Relaxed point defects in CuNa3Nb4La8O24 (P-1)

Each is one defect in a periodic cell, named by the atoms that it adds and removes. Nearby atoms may have rearranged, and its site needn't be the most stable one. Unless it was free, the lattice is the bulk crystal's, which may come from another functional.

Na in place of one O atom (Cu2La16Na7Nb8O47, charge +3), loosely relaxed in r2SCAN:
80
Lattice="7.8434 -8.205 0.0141 8.1608 0.0883 -8.0744 0.4901 8.1472 8.0919" pbc="T T T"
La 14.43 -5.859 -5.989
La 10.455 -1.753 -5.963
O 8.425 -0.464 -5.982
O 12.405 -4.65 -5.864
O 12.578 -2.143 -4.539
O 6.287 0.538 -4.463
O 8.733 1.972 -4.534
O 10.209 -3.61 -4.438
Nb 8.197 0.109 -4.063
Nb 12.121 -4.023 -3.971
Na 12.38 0.054 -3.954
Na 8.413 4.181 -4
O 10.091 -0.389 -3.683
O 14.018 -4.45 -3.564
O 7.669 -1.791 -3.561
O 11.568 -5.9 -3.459
O 7.967 0.77 -2.16
O 11.889 -3.37 -2.104
La 5.869 -2.398 -2.087
La 9.853 -2.141 -2.081
La 5.886 1.965 -2.051
La 9.824 -6.272 -1.865
La 14.135 -2.341 -1.92
O 4.785 -0.28 -1.882
La 10.153 1.83 -1.915
O 8.662 -4.263 -1.822
O 13.103 -0.239 -1.779
O 9.066 3.958 -1.844
O 10.488 -0.352 -0.701
Cu 7.358 -0.254 -0.708
O 2.202 -0.343 -0.615
O 6.564 3.663 -0.472
O 6.168 -4.436 -0.414
O 3.782 1.947 -0.412
O 7.783 -2.075 -0.273
O 11.976 1.969 -0.321
O 8.051 6.108 -0.326
Nb 4.09 -0.013 -0.031
Na 4.345 4.113 0.024
Nb 8.457 4.177 0.05
Na 3.934 -4.043 0.064
Nb 8.096 -4.019 0.106
Nb 12.317 0.006 0.061
Cu 0.386 0.004 0.186
O 8.406 -5.997 0.411
O 8.907 2.247 0.396
O 4.409 -1.899 0.469
O 6.037 0.438 0.519
O 12.713 -1.889 0.573
O 14.147 0.559 0.644
O 10.355 4.665 0.553
O 9.981 -3.707 0.672
Na 9.169 0.147 0.987
O 11.377 0.217 1.84
O 3.525 0.282 1.875
O 7.826 4.357 1.935
O 7.445 -3.794 1.961
La 6.609 2.236 1.99
La 2.363 2.301 2.022
La 10.72 2.54 1.998
La 6.792 6.503 2.016
La 6.151 -1.832 2.066
O 4.551 3.441 2.234
La 10.887 -2.143 2.251
O 8.808 1.584 3.237
O 6.519 0.231 3.329
O 4.993 5.874 3.602
O 2.528 4.428 3.821
Na 12.367 0.023 4.051
Na 8.487 4.058 4.069
Nb 4.439 3.884 4.168
O 10.066 -0.696 4.257
Nb 8.232 -0.008 4.274
O 7.664 -1.888 4.488
O 6.333 3.493 4.565
O 3.933 2.101 4.726
O 8.085 0.669 6.016
O 4.222 4.679 5.998
La 2.192 5.852 6.049
La 5.998 1.886 6.369

Na in place of one O atom (Cu2La16Na7Nb8O47, charge +2, atomic moments summing to 0.5 μB), loosely relaxed in r2SCAN:
80
Lattice="7.8434 -8.205 0.0141 8.1608 0.0883 -8.0744 0.4901 8.1472 8.0919" pbc="T T T"
La 14.412 -5.877 -6.012
La 10.485 -1.744 -5.976
O 8.425 -0.507 -5.973
O 12.396 -4.653 -5.872
O 8.733 1.951 -4.559
O 12.643 -2.141 -4.541
O 6.29 0.519 -4.48
O 10.232 -3.577 -4.436
Nb 8.195 0.093 -4.063
Nb 12.151 -4 -3.983
Na 12.363 0.058 -3.966
Na 8.407 4.166 -4.007
O 10.087 -0.401 -3.67
O 14.036 -4.459 -3.567
O 11.591 -5.887 -3.468
O 7.657 -1.8 -3.542
O 7.958 0.781 -2.164
O 11.914 -3.356 -2.11
La 5.838 -2.406 -2.08
La 9.855 -2.167 -2.078
La 5.881 1.985 -2.034
La 9.819 -6.383 -1.929
La 14.144 -2.308 -1.932
O 4.798 -0.26 -1.875
La 10.154 1.823 -1.919
O 8.711 -4.331 -1.845
O 13.065 -0.243 -1.786
O 9.057 3.939 -1.834
O 10.471 -0.364 -0.685
Cu 7.365 -0.288 -0.712
O 6.169 -4.519 -0.459
O 2.229 -0.391 -0.544
O 6.552 3.69 -0.471
O 7.735 -2.141 -0.382
O 3.773 1.936 -0.418
O 11.97 1.968 -0.335
O 8.05 6.108 -0.326
Na 3.947 -4.058 0.048
Nb 4.127 -0.014 -0.01
Na 4.323 4.131 0.031
Nb 8.086 -4.07 0.054
Nb 12.303 0.018 0.07
Nb 8.446 4.179 0.054
Cu 0.379 0.027 0.206
O 8.412 -6.032 0.406
O 8.89 2.26 0.424
O 4.483 -1.897 0.459
O 6.068 0.469 0.533
O 12.67 -1.876 0.588
O 14.154 0.533 0.63
O 10.35 4.671 0.563
O 9.952 -3.687 0.658
Na 9.139 0.164 0.995
O 7.43 -3.829 1.922
O 3.536 0.289 1.886
O 11.399 0.263 1.86
O 7.812 4.377 1.94
La 6.624 2.247 2.043
La 2.377 2.316 2.007
La 10.705 2.55 2.023
La 6.749 6.501 2.014
La 6.259 -1.792 2.062
O 4.559 3.418 2.227
La 10.774 -2.072 2.268
O 8.822 1.708 3.358
O 6.461 0.307 3.463
O 4.963 5.884 3.598
O 2.493 4.436 3.78
Na 12.394 0.022 4.05
Nb 4.404 3.925 4.146
Na 8.499 4.049 4.074
Nb 8.267 -0.025 4.188
O 10.161 -0.614 4.405
O 7.702 -1.905 4.524
O 6.305 3.524 4.549
O 3.903 2.124 4.705
O 8.102 0.6 6.01
O 4.178 4.697 5.988
La 2.148 5.889 6.075
La 6.035 1.815 6.273

Na in place of one La atom (Cu2La15Na7Nb8O48, charge -2), loosely relaxed in r2SCAN:
80
Lattice="7.8434 -8.205 0.0141 8.1608 0.0883 -8.0744 0.4901 8.1472 8.0919" pbc="T T T"
La 14.44 -5.895 -6.018
La 10.533 -1.813 -6.009
O 12.365 -4.719 -5.913
O 8.462 -0.648 -5.936
O 12.655 -2.189 -4.592
O 8.669 1.901 -4.56
O 10.223 -3.61 -4.467
O 6.304 0.475 -4.497
Nb 12.124 -4.054 -4.031
Nb 8.235 0.081 -4.044
O 14.025 -4.513 -3.605
O 10.112 -0.41 -3.596
O 11.572 -5.932 -3.527
O 7.665 -1.816 -3.508
O 11.897 -3.398 -2.153
La 5.804 -2.389 -2.053
O 7.976 0.706 -2.13
La 5.882 1.887 -2.06
La 9.753 -6.441 -1.991
La 9.815 -2.208 -1.994
O 8.65 -4.357 -1.893
La 14.106 -2.344 -1.939
O 4.792 -0.283 -1.889
O 13.072 -0.225 -1.85
La 10.162 1.748 -1.883
O 9.099 3.867 -1.867
O 10.521 -0.423 -0.559
O 3.843 1.912 -0.59
O 6.163 -4.556 -0.495
O 2.204 -0.398 -0.532
O 6.555 3.627 -0.515
O 7.586 -2.166 -0.403
Cu 7.678 -0.206 -0.447
O 8.051 6.026 -0.404
O 11.981 1.942 -0.348
Na 3.931 -4.097 0.002
Nb 8.093 -4.116 0.048
Nb 4.1 0.05 0.028
Nb 12.391 0.011 0.02
Nb 8.45 4.131 0.016
Na 4.244 4.057 0.051
O 9.915 -3.391 0.342
O 8.46 -5.991 0.415
O 4.501 -1.904 0.384
O 12.779 -1.911 0.421
O 8.875 2.215 0.41
Cu 0.638 0.294 0.537
O 6.053 0.478 0.518
O 14.235 0.5 0.616
O 10.348 4.609 0.559
O 7.424 -3.806 1.901
O 3.552 0.209 1.869
O 11.692 0.235 1.909
O 7.786 4.37 1.893
La 10.534 -1.868 2.043
La 6.308 -1.722 1.952
La 6.625 2.237 2.044
La 10.642 2.343 2
La 6.724 6.503 2
Na 2.401 2.199 2.145
O 8.509 -0.735 2.196
O 4.532 3.368 2.19
O 8.802 1.845 3.449
O 4.964 5.91 3.503
O 6.376 0.426 3.587
O 2.463 4.72 3.749
Na 0.301 4.049 4.016
Nb 4.289 4.011 3.999
Na 8.473 4.089 4.045
Na 4.571 8.149 4.05
Na 4.158 0.022 4.052
Nb 8.267 -0.027 4.062
O 10.178 -0.43 4.516
O 6.237 3.59 4.468
O 7.741 -1.878 4.648
O 3.833 2.222 4.727
O 8.053 0.713 5.901
O 4.137 4.752 5.944
La 2.114 5.92 6.036
La 6.036 1.866 6.089

Na in place of one Nb atom (Cu2La16Na7Nb7O48, charge -4), loosely relaxed in r2SCAN:
80
Lattice="7.8434 -8.205 0.0141 8.1608 0.0883 -8.0744 0.4901 8.1472 8.0919" pbc="T T T"
La 14.541 -5.773 -6.242
La 10.598 -1.81 -5.984
O 12.368 -4.727 -5.9
O 8.469 -0.764 -5.884
O 12.673 -2.184 -4.568
O 6.336 0.527 -4.564
O 8.805 1.873 -4.615
O 10.242 -3.643 -4.539
Nb 12.127 -4.057 -4.024
Nb 8.206 0.05 -4.031
Na 8.413 4.091 -3.942
O 11.582 -5.924 -3.478
O 14.012 -4.469 -3.51
O 7.608 -1.77 -3.451
O 10.08 -0.426 -3.504
O 11.883 -3.378 -2.151
O 7.947 0.846 -2.179
O 8.668 -4.324 -2.078
La 5.82 1.902 -2.076
La 14.06 -2.278 -1.986
La 9.626 -6.28 -1.898
O 4.806 -0.315 -1.851
O 12.968 -0.178 -1.884
La 10.204 1.688 -1.942
La 5.943 -2.535 -1.84
La 9.714 -2.325 -1.811
O 9.181 3.838 -1.836
O 6.576 3.626 -0.568
O 5.895 -4.624 -0.509
O 2.233 -0.522 -0.489
O 10.497 -0.456 -0.462
Cu 7.688 -0.061 -0.483
O 3.753 1.922 -0.474
O 8.061 6.021 -0.455
O 7.606 -1.979 -0.349
O 11.892 1.944 -0.306
Na 8.045 -4.089 0.014
Nb 4.122 0.009 0.005
Nb 12.373 0.025 0.02
Na 4.429 4.111 0.02
Nb 8.448 4.12 0.011
Na 12.47 4.141 0.003
O 12.852 -1.895 0.341
O 8.489 -6.196 0.364
O 10.197 -3.56 0.53
O 4.491 -1.906 0.487
O 6.01 0.539 0.503
O 14.246 0.506 0.502
O 8.83 2.214 0.472
Cu 0.594 0.113 0.552
O 10.32 4.613 0.599
La 6.464 -1.903 1.925
O 11.774 0.228 1.923
O 3.442 0.329 1.863
La 2.311 2.554 1.853
O 7.721 4.407 1.861
La 10.489 -1.901 1.981
La 10.678 2.327 2.021
La 6.702 6.561 1.958
O 7.418 -3.86 2.105
La 6.693 2.188 2.059
O 8.515 -0.657 2.187
O 4.641 3.314 2.209
O 4.884 5.915 3.378
O 8.825 1.856 3.485
O 6.396 0.443 3.628
O 2.468 4.501 3.58
Na 4.176 0.033 4.017
Na 8.489 4.161 3.97
Nb 8.293 -0.02 4.057
Nb 4.37 4.086 4.053
Na 4.563 8.127 4.083
O 10.186 -0.492 4.482
O 6.271 3.663 4.519
O 7.757 -1.896 4.63
O 3.86 2.25 4.717
O 8.071 0.619 5.924
O 4.095 4.857 5.89
La 2.037 5.979 6.048
La 6.096 1.861 6.136

La in place of one O atom (Cu2La17Na6Nb8O47, charge +1), loosely relaxed in r2SCAN:
80
Lattice="7.8434 -8.205 0.0141 8.1608 0.0883 -8.0744 0.4901 8.1472 8.0919" pbc="T T T"
La 14.307 -5.937 -6.115
La 10.501 -1.807 -6.057
O 8.439 -0.621 -5.976
O 12.238 -4.799 -5.84
O 8.635 1.889 -4.655
O 12.674 -2.143 -4.552
O 6.159 0.41 -4.549
O 10.198 -3.523 -4.414
Na 11.602 -7.545 -4.234
Nb 8.193 0.061 -4.106
Nb 12.105 -3.992 -4.012
Na 8.416 4.102 -4.035
O 13.996 -4.475 -3.584
O 10.041 -0.381 -3.627
O 7.546 -1.775 -3.424
O 11.554 -5.739 -3.227
O 7.875 0.753 -2.213
O 11.911 -3.287 -2.127
La 14.081 -2.264 -2.064
La 9.832 -2.236 -2.01
O 4.512 -0.106 -1.994
La 5.862 1.989 -1.998
La 9.69 -6.254 -1.868
O 13.009 -0.203 -1.889
La 10.138 1.647 -1.892
O 9.167 3.854 -1.928
O 8.443 -4.267 -1.789
La 6.285 -2.93 -1.387
O 10.498 -0.468 -0.596
Cu 7.68 -0.266 -0.558
O 6.556 3.716 -0.556
O 8.074 6.042 -0.454
O 2.252 -0.7 -0.342
O 3.66 1.864 -0.313
O 11.902 1.933 -0.314
O 6.071 -4.921 -0.235
Nb 8.474 4.074 -0.1
O 8.162 -2.058 -0.019
Nb 4.138 -0.068 -0.035
Nb 12.343 0.017 0.007
Na 12.488 4.101 -0.043
Cu 0.409 0.048 0.09
Na 4.396 4.113 0.058
Nb 8.118 -4.157 0.292
O 8.815 2.17 0.315
O 8.471 -6.184 0.41
O 4.715 -1.966 0.387
O 12.745 -1.903 0.365
O 6.051 0.514 0.382
O 10.103 -3.817 0.528
O 14.247 0.41 0.511
O 10.339 4.556 0.53
La 6.867 6.441 1.565
La 10.272 -1.812 1.786
O 11.604 0.242 1.846
O 7.87 4.306 1.824
O 3.597 0.173 1.89
La 2.402 2.25 1.88
La 10.548 2.423 1.918
O 7.317 -3.803 2.012
La 6.774 2.13 2.007
La 6.363 -1.634 2.116
O 8.427 -0.376 2.165
O 4.676 3.226 2.202
O 2.498 4.538 3.483
O 6.43 0.553 3.748
O 8.929 1.921 3.672
Nb 4.256 3.89 3.966
Na 8.447 4.158 4.032
Na 4.154 0.023 4.072
Nb 8.389 0.025 4.1
O 10.265 -0.553 4.387
O 7.754 -1.867 4.472
La 5.647 6.594 4.473
O 6.229 3.856 4.59
O 3.917 2.193 4.911
O 4.207 5.085 5.735
O 8.181 0.509 6.04
La 2.088 5.957 5.998
La 6.103 1.736 6.071

La in place of one O atom (Cu2La17Na6Nb8O47, charge +3, atomic moments summing to 1.4 μB), loosely relaxed in r2SCAN:
80
Lattice="7.8434 -8.205 0.0141 8.1608 0.0883 -8.0744 0.4901 8.1472 8.0919" pbc="T T T"
La 14.466 -5.827 -6.064
O 8.397 -0.382 -6.084
La 10.466 -1.68 -6.032
O 12.417 -4.664 -5.879
O 10.217 -3.59 -4.507
O 6.291 0.609 -4.483
O 8.769 1.996 -4.54
O 12.534 -2.11 -4.442
Nb 8.184 0.124 -4.131
Nb 12.102 -4.029 -3.994
Na 4.105 0.062 -3.969
Na 12.314 0.063 -3.91
O 10.072 -0.405 -3.791
O 14.043 -4.371 -3.656
O 7.655 -1.807 -3.709
O 11.603 -5.889 -3.439
La 9.892 -2.177 -2.201
O 7.999 0.741 -2.201
O 11.92 -3.409 -2.109
La 5.945 -2.55 -2.139
La 5.898 2.07 -2.143
La 10.145 1.882 -1.993
O 8.769 -4.35 -1.881
La 14.12 -2.319 -1.94
O 9.009 3.953 -1.85
La 9.854 -6.542 -1.8
O 5.032 -0.304 -1.785
O 12.999 -0.279 -1.767
Cu 6.915 -0.276 -0.984
O 10.464 -0.352 -0.784
O 6.26 -4.503 -0.524
O 7.879 -2.047 -0.51
O 6.53 3.708 -0.529
O 2.422 -0.442 -0.395
O 3.994 1.878 -0.395
O 11.979 1.973 -0.33
O 8.012 6.073 -0.275
Na 12.157 -4.068 0.039
Nb 8.165 -4.043 0.003
Cu 16.319 -0.046 0.018
Nb 8.388 4.136 0.033
Na 4.028 -4.06 0.055
Nb 4.271 -0.062 0.081
Nb 12.34 0.05 0.064
O 8.972 2.195 0.247
O 8.538 -5.953 0.409
O 4.527 -1.928 0.616
O 12.699 -1.844 0.634
O 14.171 0.529 0.62
O 10.313 4.667 0.552
O 9.983 -3.582 0.678
La 8.837 -0.035 0.81
O 6.324 0.251 0.836
O 11.226 0.24 1.762
O 7.445 -3.78 1.864
O 3.708 0.367 1.949
La 10.715 2.606 1.938
O 7.791 4.223 1.928
La 2.405 2.297 2.026
La 6.788 6.415 2.06
La 6.394 2.216 2.243
La 10.915 -2.113 2.326
La 6.203 -1.873 2.333
O 4.443 3.609 2.266
O 8.747 1.46 2.938
O 5.017 5.92 3.677
O 6.355 0.586 3.924
O 2.473 4.546 3.936
Na 8.536 3.988 4.039
Na 8.114 -4.09 4.061
Nb 8.317 -0.062 4.156
Nb 4.332 3.961 4.248
O 7.696 -1.913 4.544
O 6.286 3.532 4.518
O 3.847 2.141 4.614
O 10.271 -0.472 4.702
O 4.2 4.712 6.053
O 8.15 0.533 6.163
La 6.119 1.72 6.157
La 2.13 5.931 6.163

La in place of one O atom (Cu2La17Na6Nb8O47, charge +5), loosely relaxed in r2SCAN:
80
Lattice="7.8434 -8.205 0.0141 8.1608 0.0883 -8.0744 0.4901 8.1472 8.0919" pbc="T T T"
La 14.463 -5.829 -6.02
La 10.419 -1.729 -5.984
O 8.413 -0.38 -6.03
O 12.417 -4.64 -5.883
O 10.193 -3.655 -4.499
O 8.729 2.015 -4.501
O 12.445 -2.117 -4.395
O 6.285 0.608 -4.444
Nb 8.18 0.129 -4.071
Nb 12.088 -4.059 -3.998
Na 4.063 0.027 -3.975
Na 12.311 0.065 -3.903
O 14.029 -4.355 -3.658
O 7.694 -1.811 -3.72
O 10.076 -0.349 -3.746
O 11.594 -5.94 -3.489
La 5.978 -2.532 -2.202
La 9.91 -2.16 -2.207
La 5.924 2.048 -2.16
O 11.869 -3.525 -2.089
O 7.986 0.69 -2.138
La 10.152 1.88 -2.002
O 8.702 -4.248 -1.871
La 14.076 -2.357 -1.91
O 9.036 3.966 -1.863
La 9.961 -6.189 -1.771
O 4.986 -0.334 -1.783
O 13.051 -0.271 -1.759
Cu 6.834 -0.265 -0.922
O 10.455 -0.341 -0.792
O 6.235 -4.467 -0.496
O 7.878 -2.014 -0.472
O 2.32 -0.325 -0.525
O 6.549 3.672 -0.532
O 4.031 1.899 -0.392
O 11.995 1.967 -0.338
O 8.021 6.052 -0.312
Nb 4.171 -0.06 0.049
Nb 8.395 4.15 0.026
Na 4.008 -4.047 0.053
Nb 8.113 -3.963 0.061
Nb 12.352 0.039 0.068
Na 4.358 4.115 0.054
Cu 0.461 0.228 0.214
O 8.958 2.15 0.253
O 8.479 -5.932 0.417
O 10.325 4.638 0.541
O 4.382 -1.919 0.624
O 12.734 -1.87 0.58
O 9.984 -3.643 0.666
O 14.132 0.549 0.679
La 8.858 -0.055 0.78
O 6.285 0.188 0.888
O 11.201 0.18 1.737
O 7.432 -3.694 1.892
O 3.621 0.348 1.921
La 10.723 2.577 1.92
O 7.81 4.223 1.912
La 6.84 6.484 1.999
La 2.368 2.305 2.076
La 6.421 2.22 2.171
La 10.996 -2.19 2.298
La 6.044 -1.863 2.317
O 4.461 3.557 2.264
O 8.75 1.326 2.951
O 5.056 5.878 3.647
O 6.41 0.444 3.819
O 2.502 4.457 3.916
Na 8.517 4.009 4.023
Na 8.104 -4.054 4.06
Nb 4.379 3.913 4.237
O 10.109 -0.721 4.333
Nb 8.273 0.004 4.345
O 7.634 -1.842 4.434
O 6.321 3.468 4.514
O 3.928 2.105 4.679
O 4.239 4.699 6.032
O 8.265 0.729 6.086
La 2.185 5.857 6.131
La 6.055 1.797 6.255

La in place of one O atom (Cu2La17Na6Nb8O47, charge -1), loosely relaxed in r2SCAN:
80
Lattice="7.8434 -8.205 0.0141 8.1608 0.0883 -8.0744 0.4901 8.1472 8.0919" pbc="T T T"
La 14.403 -5.92 -6.071
O 8.484 -0.518 -6.071
La 10.49 -1.765 -6.016
O 12.246 -4.842 -5.853
O 8.655 1.92 -4.602
O 10.192 -3.58 -4.483
O 12.666 -2.167 -4.546
O 6.005 0.776 -4.376
Nb 8.065 -0.046 -4.135
Nb 12.089 -4.035 -4.031
Na 12.306 0.062 -4.024
Na 8.42 4.138 -4.019
La 5.499 -1.436 -3.881
O 10.052 -0.505 -3.715
O 13.997 -4.429 -3.595
O 11.528 -5.781 -3.256
O 7.683 -1.957 -3.207
O 7.857 0.676 -2.177
O 11.888 -3.338 -2.149
La 14.036 -2.279 -2.067
La 9.802 -2.222 -2.056
La 10.04 1.585 -2.086
La 5.888 1.947 -2.095
O 4.882 -0.4 -1.907
O 12.996 -0.186 -1.926
O 9.166 3.835 -1.942
La 9.722 -6.336 -1.802
O 8.463 -4.344 -1.771
La 6.227 -2.844 -1.381
O 10.454 -0.416 -0.663
O 6.553 3.736 -0.593
O 2.325 -0.571 -0.451
O 11.895 1.954 -0.503
O 8.116 6.045 -0.541
Cu 7.687 -0.249 -0.447
O 3.868 1.811 -0.448
O 6.087 -4.9 -0.248
Nb 8.466 4.039 -0.128
O 8.224 -2.079 -0.035
Nb 4.223 -0.099 -0.039
Cu 0.369 0.047 0.033
Nb 12.259 0.05 -0.028
Na 4.389 4.077 0.045
Na 12.491 4.077 0.022
Nb 8.129 -4.164 0.26
O 12.682 -1.87 0.313
O 8.787 2.168 0.31
O 8.529 -6.183 0.445
O 4.692 -2.013 0.473
O 14.182 0.474 0.486
O 10.323 4.576 0.525
O 10.121 -3.889 0.613
O 6.101 0.43 0.582
La 6.929 6.507 1.448
La 10.347 -1.905 1.782
O 11.535 0.289 1.808
O 7.862 4.347 1.806
O 3.617 0.162 1.865
La 10.505 2.459 1.916
O 7.375 -3.793 2.018
La 6.388 -1.65 2.14
La 2.422 2.205 2.057
La 6.627 2.251 2.069
O 4.61 3.294 2.219
O 8.518 -0.517 2.266
O 8.833 1.939 3.581
O 2.491 4.783 3.683
Na 12.05 0.53 3.843
O 6.407 0.563 3.759
Nb 8.345 0.072 4.121
Nb 4.259 4.002 4.144
Na 8.46 4.115 4.055
O 3.589 2.178 4.426
O 7.743 -1.829 4.546
O 6.207 3.814 4.533
O 10.22 -0.319 4.65
O 4.203 4.897 5.907
La 2.083 5.964 6.005
O 8.085 0.585 6.085
La 6.079 1.737 6.155

La in place of one O atom (Cu2La17Na6Nb8O47, charge +2, atomic moments summing to 0.8 μB), loosely relaxed in r2SCAN:
80
Lattice="7.8434 -8.205 0.0141 8.1608 0.0883 -8.0744 0.4901 8.1472 8.0919" pbc="T T T"
La 14.471 -5.832 -6.065
O 8.393 -0.399 -6.078
La 10.474 -1.68 -6.035
O 12.423 -4.656 -5.887
O 8.763 1.99 -4.556
O 10.217 -3.575 -4.506
O 6.288 0.605 -4.478
O 12.554 -2.11 -4.43
Nb 8.181 0.117 -4.125
Nb 12.106 -4.026 -4.004
Na 4.103 0.066 -3.979
Na 12.326 0.063 -3.905
O 10.072 -0.419 -3.793
O 14.046 -4.389 -3.667
O 7.644 -1.807 -3.688
O 11.588 -5.887 -3.448
La 9.896 -2.198 -2.207
O 8 0.769 -2.209
O 11.921 -3.425 -2.111
La 5.93 -2.567 -2.121
La 5.871 2.073 -2.139
La 10.156 1.897 -2.009
O 8.748 -4.365 -1.887
La 14.129 -2.308 -1.933
La 9.823 -6.575 -1.793
O 5.028 -0.303 -1.792
O 13.042 -0.258 -1.77
O 8.993 3.96 -1.849
Cu 6.907 -0.275 -1.021
O 10.491 -0.354 -0.818
O 6.258 -4.514 -0.507
O 7.868 -2.044 -0.522
O 6.525 3.665 -0.501
O 2.446 -0.477 -0.398
O 3.981 1.872 -0.387
O 11.974 1.977 -0.34
O 7.983 6.05 -0.246
Na 4.021 -4.058 0.044
Na 12.151 -4.057 0.043
Nb 8.173 -4.039 0.006
Nb 8.385 4.121 0.04
Nb 4.29 -0.071 0.089
Cu 16.333 -0.065 0.068
Nb 12.337 0.048 0.059
O 9.009 2.207 0.232
O 8.566 -5.935 0.421
O 9.985 -3.548 0.65
O 4.557 -1.93 0.626
O 12.685 -1.84 0.629
O 10.308 4.672 0.563
O 14.151 0.522 0.661
La 8.83 -0.03 0.771
O 6.332 0.272 0.814
O 11.23 0.262 1.753
O 7.46 -3.794 1.871
La 10.719 2.605 1.944
O 7.778 4.222 1.937
O 3.708 0.365 1.954
La 2.418 2.313 2.04
La 6.769 6.409 2.058
La 6.389 2.221 2.228
La 10.844 -2.072 2.341
O 4.452 3.611 2.261
La 6.277 -1.869 2.354
O 8.728 1.497 2.887
O 5 5.924 3.674
O 6.389 0.597 3.917
O 2.457 4.531 3.915
Na 8.532 3.987 4.038
Na 8.106 -4.087 4.07
Nb 8.344 -0.025 4.082
Nb 4.324 3.972 4.251
O 6.281 3.539 4.54
O 7.686 -1.901 4.627
O 10.277 -0.503 4.646
O 3.843 2.141 4.593
O 4.168 4.736 6.048
La 2.064 5.958 6.146
La 6.177 1.691 6.17
O 8.172 0.475 6.262

La in place of one O atom (Cu2La17Na6Nb8O47, charge +4, atomic moments summing to 0.5 μB), loosely relaxed in r2SCAN:
80
Lattice="7.8434 -8.205 0.0141 8.1608 0.0883 -8.0744 0.4901 8.1472 8.0919" pbc="T T T"
La 14.456 -5.855 -6.017
La 10.454 -1.717 -5.984
O 8.402 -0.429 -5.996
O 12.424 -4.644 -5.885
O 10.214 -3.624 -4.483
O 8.745 1.985 -4.499
O 12.524 -2.121 -4.408
O 6.293 0.585 -4.433
Nb 12.116 -4.04 -4.004
Na 4.088 0.027 -3.965
Nb 8.186 0.105 -4.049
Na 12.323 0.058 -3.915
O 7.68 -1.822 -3.665
O 10.082 -0.389 -3.739
O 14.044 -4.393 -3.65
O 11.61 -5.927 -3.485
La 5.94 -2.56 -2.181
La 9.911 -2.188 -2.19
O 11.897 -3.494 -2.096
O 7.999 0.709 -2.119
La 5.907 2.058 -2.133
La 10.163 1.906 -2.003
O 8.721 -4.285 -1.871
La 14.097 -2.333 -1.919
O 9.03 3.976 -1.851
La 9.925 -6.297 -1.825
O 4.96 -0.335 -1.795
O 13.053 -0.257 -1.762
Cu 6.815 -0.31 -0.977
O 10.471 -0.356 -0.804
O 6.229 -4.491 -0.525
O 7.833 -2.043 -0.454
O 2.32 -0.357 -0.478
O 6.544 3.695 -0.521
O 3.995 1.898 -0.409
O 11.978 1.974 -0.333
O 8.019 6.085 -0.301
Na 4.012 -4.052 0.049
Nb 8.113 -4 0.045
Nb 8.392 4.179 0.039
Nb 4.202 -0.051 0.066
Nb 12.335 0.047 0.065
Na 4.342 4.131 0.052
Cu 0.497 0.205 0.273
O 8.974 2.223 0.257
O 8.47 -5.969 0.401
O 10.325 4.678 0.549
O 4.439 -1.913 0.616
O 12.688 -1.856 0.608
O 9.97 -3.647 0.664
La 8.821 -0.001 0.737
O 14.125 0.533 0.685
O 6.251 0.259 0.823
O 11.188 0.215 1.738
O 7.427 -3.781 1.89
O 3.612 0.353 1.926
La 10.723 2.592 1.931
O 7.793 4.262 1.923
La 6.8 6.487 2.012
La 2.368 2.32 2.058
La 6.431 2.24 2.192
La 10.899 -2.135 2.31
La 6.156 -1.865 2.293
O 4.462 3.541 2.253
O 8.765 1.434 2.958
O 5.018 5.875 3.648
O 6.417 0.409 3.773
O 2.474 4.447 3.885
Na 8.523 4.003 4.028
Na 8.095 -4.079 4.074
Nb 8.312 -0.049 4.218
Nb 4.349 3.933 4.22
O 10.191 -0.639 4.442
O 6.304 3.475 4.505
O 7.672 -1.885 4.555
O 3.915 2.108 4.657
O 8.25 0.739 5.99
O 4.194 4.691 6.028
La 6.101 1.756 6.209
La 2.145 5.896 6.152

La in place of one Na atom (Cu2La17Na5Nb8O48, charge +2), loosely relaxed in r2SCAN:
80
Lattice="7.8434 -8.205 0.0141 8.1608 0.0883 -8.0744 0.4901 8.1472 8.0919" pbc="T T T"
La 10.317 -1.853 -6.172
La 14.377 -5.904 -6.004
O 12.357 -4.734 -5.892
O 8.391 -0.538 -5.905
O 12.684 -2.177 -4.701
O 10.216 -3.576 -4.506
O 8.744 1.915 -4.515
O 6.282 0.557 -4.38
Nb 12.087 -4.049 -4.018
Nb 8.156 0.08 -3.997
La 12.325 0.057 -4.023
Na 8.403 4.154 -4.033
O 11.567 -5.882 -3.469
O 13.997 -4.468 -3.538
O 7.639 -1.811 -3.503
O 10.078 -0.414 -3.536
O 11.894 -3.239 -2.194
La 9.759 -6.476 -1.978
La 5.835 -2.326 -2.003
La 9.773 -2.198 -1.979
O 7.965 0.643 -2.048
La 5.923 1.892 -2.02
O 8.643 -4.381 -1.892
La 14.192 -2.422 -1.928
O 4.709 -0.242 -1.896
O 9.007 3.931 -1.873
O 13.166 -0.245 -1.835
La 10.091 1.845 -1.835
O 6.12 -4.503 -0.459
O 2.176 -0.482 -0.523
O 10.522 -0.426 -0.52
O 6.549 3.664 -0.481
O 7.661 -2.173 -0.392
O 3.719 1.923 -0.433
O 12.011 1.924 -0.379
O 8.111 6.096 -0.318
Nb 8.049 -4.129 -0.017
Na 12.164 -4.09 0.016
Nb 4.1 -0.001 -0.028
Cu 8.2 0.019 0.001
Nb 12.395 0.024 0.046
Cu 16.482 0.029 0.026
Na 12.57 4.126 0.018
Nb 8.444 4.152 0.039
O 8.386 -6.072 0.342
O 4.486 -1.903 0.392
O 12.779 -1.901 0.449
O 8.828 2.196 0.413
O 9.941 -3.644 0.504
O 5.983 0.446 0.535
O 14.323 0.507 0.541
O 10.371 4.52 0.484
O 7.484 -3.91 1.895
La 6.399 -1.83 1.855
O 3.338 0.269 1.855
O 11.787 0.264 1.914
O 7.845 4.401 1.913
La 10.564 -1.868 2.041
La 6.707 2.225 2.003
La 10.653 2.345 2.028
La 2.307 2.444 1.962
La 6.73 6.497 1.996
O 8.525 -0.62 2.069
O 4.596 3.273 2.213
O 8.849 1.834 3.526
O 4.922 5.906 3.488
O 6.411 0.435 3.555
O 2.489 4.498 3.561
Nb 8.334 -0.056 4.015
Nb 4.396 4.075 4.04
Na 4.569 8.185 4.049
Na 8.488 4.084 4.056
O 10.208 -0.537 4.395
O 7.742 -1.891 4.537
O 6.267 3.599 4.527
O 3.79 2.203 4.708
O 8.103 0.559 5.927
O 4.128 4.758 5.913
La 2.107 5.931 6.021
La 6.178 1.877 6.19
